Relaxed crystal structures

Ta3In (Pm-3n), relaxed in PBEsol:
{"group": "Pm-3n", "cell": {"a": 5.262}, "sites": [["In", "2a", 0, 0, 0], ["Ta", "6c", 0.25, 0, 0.5]]}

Ta4GaSi (P4/nbm), relaxed in r2SCAN:
{"group": "P4/nbm", "origin": 1, "cell": {"a": 6.219, "c": 5.085}, "sites": [["Ga", "2a", 0, 0, 0], ["Si", "2b", 0, 0, 0.5], ["Ta", "8m", 0.1603, 0.6603, 0.2541]]}

Ta3Al (Pm-3n), no spin, relaxed in r2SCAN:
{"group": "Pm-3n", "cell": {"a": 5.181}, "sites": [["Al", "2a", 0, 0, 0], ["Ta", "6c", 0.25, 0, 0.5]]}
